Relaxed structures: PbO on Cu2WS4

In the stack, the two sheets are strained by up to about 3% to share a cell.

The stack (Cu10O18Pb18S20W5), relaxed in r2SCAN+rVV10:
71
Lattice="11.9435 0 0 0 11.9435 0 0 0 22.4318" pbc="T T F"
S 1.729 0.587 6.976
S 5.442 1.815 6.99
S 8.885 2.964 6.993
S 0.665 4.209 6.991
S 4.114 5.347 6.989
S 7.83 6.593 6.99
S 11.28 7.734 6.988
S 3.056 8.977 6.987
S 6.505 10.131 6.985
S 10.21 11.361 6.973
Cu 5.974 0.001 8.292
Cu 9.552 1.185 8.285
Cu 1.178 2.393 8.292
W 7.165 2.385 8.29
Cu 4.783 3.584 8.297
W 2.389 4.78 8.288
Cu 8.354 4.779 8.296
Cu 0.001 5.972 8.302
Cu 3.593 7.165 8.293
W 9.557 7.161 8.286
Cu 7.16 8.359 8.293
W 4.778 9.561 8.28
Cu 10.76 9.55 8.283
Cu 2.391 10.761 8.278
W 11.941 11.942 8.257
S 7.737 0.671 9.606
S 11.36 1.701 9.591
S 2.952 3.066 9.606
S 6.601 4.092 9.624
S 10.126 5.449 9.609
S 1.823 6.499 9.601
S 5.343 7.862 9.623
S 8.989 8.873 9.602
S 0.581 10.229 9.569
S 4.205 11.274 9.596
Pb 0.321 2.166 13.032
Pb 4.301 2.158 13.019
Pb 8.274 2.169 13.017
Pb 0.304 6.139 13.021
Pb 4.288 6.134 13.012
Pb 8.269 6.146 13.011
Pb 0.303 10.122 13.045
Pb 4.294 10.111 13.026
Pb 8.266 10.13 13.024
O 0.31 0.172 14.231
O 4.294 0.166 14.218
O 8.271 0.177 14.22
O 2.308 2.16 14.224
O 6.287 2.162 14.218
O 10.267 2.161 14.218
O 4.292 4.148 14.217
O 0.31 4.158 14.226
O 8.273 4.156 14.216
O 2.302 6.141 14.214
O 6.279 6.141 14.216
O 10.255 6.141 14.216
O 0.31 8.124 14.228
O 4.291 8.123 14.221
O 8.271 8.135 14.216
O 2.302 10.122 14.226
O 6.28 10.122 14.223
O 10.255 10.125 14.23
Pb 2.307 0.171 15.418
Pb 6.282 0.172 15.416
Pb 10.258 0.175 15.419
Pb 2.305 4.154 15.416
Pb 6.283 4.153 15.412
Pb 10.259 4.153 15.415
Pb 2.303 8.126 15.417
Pb 6.282 8.127 15.414
Pb 10.257 8.128 15.417
